Relaxed structures from a DFT study of Al(hfac)(CH3) adsorbed on Ru(0001)

They can include metastable forms and reference structures, such as a clean host or a free molecule. Learned potentials proposed many of the starting structures, and made any amorphous part.

A slab (AlC6F6H4O2Ru100), relaxed in rev-vdW-DF2 with the first 50 atoms held:
119
Lattice="13.5531 0 0 -6.7765 11.7373 0 0 0 25" pbc="T T F"
Ru 0 1.565 6
Ru 2.711 1.565 6
Ru 5.421 1.565 6
Ru 8.132 1.565 6
Ru 10.842 1.565 6
Ru -1.355 3.912 6
Ru 1.355 3.912 6
Ru 4.066 3.912 6
Ru 6.777 3.912 6
Ru 9.487 3.912 6
Ru -2.711 6.26 6
Ru 0 6.26 6
Ru 2.711 6.26 6
Ru 5.421 6.26 6
Ru 8.132 6.26 6
Ru -4.066 8.607 6
Ru -1.355 8.607 6
Ru 1.355 8.607 6
Ru 4.066 8.607 6
Ru 6.776 8.607 6
Ru -5.421 10.955 6
Ru -2.711 10.955 6
Ru 0 10.955 6
Ru 2.711 10.955 6
Ru 5.421 10.955 6
Ru 1.355 0.782 8.138
Ru 4.066 0.782 8.138
Ru 6.777 0.782 8.138
Ru 9.487 0.782 8.138
Ru 12.198 0.782 8.138
Ru 0 3.13 8.138
Ru 2.711 3.13 8.138
Ru 5.421 3.13 8.138
Ru 8.132 3.13 8.138
Ru 10.843 3.13 8.138
Ru -1.355 5.477 8.138
Ru 1.355 5.477 8.138
Ru 4.066 5.477 8.138
Ru 6.777 5.477 8.138
Ru 9.487 5.477 8.138
Ru -2.711 7.825 8.138
Ru 0 7.825 8.138
Ru 2.711 7.825 8.138
Ru 5.421 7.825 8.138
Ru 8.132 7.825 8.138
Ru -4.066 10.172 8.138
Ru -1.355 10.172 8.138
Ru 1.355 10.172 8.138
Ru 4.066 10.172 8.138
Ru 6.777 10.172 8.138
Ru 10.839 1.543 10.256
Ru -0.012 1.556 10.28
Ru 2.708 1.565 10.281
Ru 5.413 1.567 10.277
Ru 8.125 1.559 10.271
Ru -1.333 3.931 10.25
Ru 1.367 3.916 10.281
Ru 4.072 3.911 10.28
Ru 6.782 3.916 10.291
Ru 9.474 3.921 10.291
Ru -2.715 6.258 10.262
Ru 0.005 6.266 10.273
Ru 2.711 6.261 10.273
Ru 5.422 6.26 10.28
Ru 8.129 6.262 10.266
Ru -4.067 8.607 10.275
Ru -1.358 8.608 10.275
Ru 1.354 8.607 10.279
Ru 4.069 8.603 10.284
Ru 6.778 8.608 10.282
Ru -5.427 10.956 10.277
Ru -2.714 10.954 10.27
Ru -0.002 10.956 10.275
Ru 2.714 10.952 10.272
Ru 5.421 10.959 10.261
Ru 1.36 0.774 12.34
Ru 4.038 0.78 12.335
Ru 6.721 0.767 12.332
Ru 2.731 3.13 12.341
Ru 5.407 3.14 12.335
Ru 0.047 3.161 12.322
Ru 10.929 3.167 12.284
Ru -1.339 5.512 12.328
Ru 1.362 5.483 12.338
Ru 4.069 5.479 12.341
Ru 6.776 5.488 12.347
Ru -2.713 7.816 12.34
Ru -0.003 7.828 12.339
Ru 2.715 7.831 12.34
Ru 5.431 7.82 12.342
Ru 8.133 7.829 12.345
Ru 1.344 10.134 12.334
Ru 4.071 10.137 12.329
Ru -4.069 10.171 12.34
Ru -1.371 10.157 12.331
Ru 6.773 10.174 12.343
Ru 9.439 0.717 12.449
Ru 12.183 0.844 12.431
Ru 8.126 3.113 12.395
Ru 9.488 5.514 12.376
C 11.55 1.563 14.411
O 11.301 2.961 14.358
C 10.317 0.761 14.491
C 8.964 1.268 14.49
O 8.601 2.615 14.52
Al 9.792 4.021 14.599
F 6.674 0.72 14.912
H 3.666 11.504 14.931
C 7.967 0.493 15.331
F 1.388 10.891 15.302
F 0.14 1.987 15.388
C 12.534 1.306 15.547
F 6.054 11.727 15.665
C 9.75 5.05 16.253
H 8.804 5.603 16.349
H -2.978 5.776 16.281
F 8.013 0.882 16.623
F 12.007 1.705 16.741
H 9.85 4.369 17.113

A slab (AlC6F6H4O2Ru100), relaxed in rev-vdW-DF2 with the first 50 atoms held:
119
Lattice="13.5531 0 0 -6.7765 11.7373 0 0 0 25" pbc="T T F"
Ru 0 1.565 6
Ru 2.711 1.565 6
Ru 5.421 1.565 6
Ru 8.132 1.565 6
Ru 10.842 1.565 6
Ru -1.355 3.912 6
Ru 1.355 3.912 6
Ru 4.066 3.912 6
Ru 6.777 3.912 6
Ru 9.487 3.912 6
Ru -2.711 6.26 6
Ru 0 6.26 6
Ru 2.711 6.26 6
Ru 5.421 6.26 6
Ru 8.132 6.26 6
Ru -4.066 8.607 6
Ru -1.355 8.607 6
Ru 1.355 8.607 6
Ru 4.066 8.607 6
Ru 6.776 8.607 6
Ru -5.421 10.955 6
Ru -2.711 10.955 6
Ru 0 10.955 6
Ru 2.711 10.955 6
Ru 5.421 10.955 6
Ru 1.355 0.782 8.138
Ru 4.066 0.782 8.138
Ru 6.777 0.782 8.138
Ru 9.487 0.782 8.138
Ru 12.198 0.782 8.138
Ru 0 3.13 8.138
Ru 2.711 3.13 8.138
Ru 5.421 3.13 8.138
Ru 8.132 3.13 8.138
Ru 10.843 3.13 8.138
Ru -1.355 5.477 8.138
Ru 1.355 5.477 8.138
Ru 4.066 5.477 8.138
Ru 6.777 5.477 8.138
Ru 9.487 5.477 8.138
Ru -2.711 7.825 8.138
Ru 0 7.825 8.138
Ru 2.711 7.825 8.138
Ru 5.421 7.825 8.138
Ru 8.132 7.825 8.138
Ru -4.066 10.172 8.138
Ru -1.355 10.172 8.138
Ru 1.355 10.172 8.138
Ru 4.066 10.172 8.138
Ru 6.777 10.172 8.138
Ru 0.004 10.949 10.248
Ru 0.001 1.566 10.279
Ru 2.709 1.567 10.273
Ru 5.42 1.565 10.271
Ru 8.131 1.566 10.273
Ru 10.843 1.567 10.28
Ru -1.356 3.923 10.282
Ru 1.351 3.915 10.275
Ru 4.069 3.91 10.269
Ru 6.773 3.91 10.27
Ru 9.49 3.909 10.275
Ru -2.709 6.252 10.267
Ru 0.002 6.261 10.289
Ru 2.708 6.256 10.278
Ru 5.422 6.258 10.273
Ru 8.128 6.26 10.271
Ru -4.071 8.619 10.277
Ru -1.35 8.601 10.287
Ru 1.357 8.607 10.291
Ru 4.072 8.608 10.277
Ru 6.777 8.605 10.28
Ru -5.426 10.959 10.276
Ru -2.713 10.954 10.259
Ru 2.713 10.959 10.278
Ru 5.422 10.953 10.271
Ru 1.361 0.787 12.341
Ru 4.069 0.779 12.337
Ru 6.775 0.766 12.334
Ru 9.485 0.791 12.34
Ru 12.199 0.78 12.338
Ru 0.004 3.098 12.334
Ru 2.71 3.127 12.331
Ru 5.421 3.125 12.338
Ru 8.119 3.111 12.331
Ru 10.841 3.101 12.339
Ru 9.44 5.446 12.323
Ru 1.382 5.452 12.337
Ru 4.083 5.465 12.329
Ru 6.764 5.478 12.332
Ru -2.756 7.806 12.349
Ru 2.769 7.835 12.334
Ru 5.436 7.816 12.338
Ru 8.109 7.838 12.329
Ru -4.072 10.189 12.343
Ru -1.378 10.223 12.34
Ru 1.372 10.206 12.328
Ru 4.077 10.181 12.335
Ru 6.781 10.172 12.34
Ru -1.39 5.441 12.526
Ru 0.107 7.861 12.487
C -2.075 6.09 14.496
C 0.334 6.93 14.49
O -2.612 7.378 14.463
C -0.657 5.846 14.559
O -0.058 8.236 14.615
Al -1.743 9.014 14.613
F 9.296 5.269 15.005
H -0.335 4.933 15.067
F 2.568 7.603 15.071
F 2.08 5.467 15.25
F 10.991 3.935 15.421
C -2.945 5.231 15.395
C 1.575 6.72 15.357
C -2.168 9.949 16.27
H -3.226 10.253 16.273
H -1.556 10.856 16.379
F -2.914 5.688 16.67
F 1.251 6.907 16.66
H -1.99 9.297 17.139
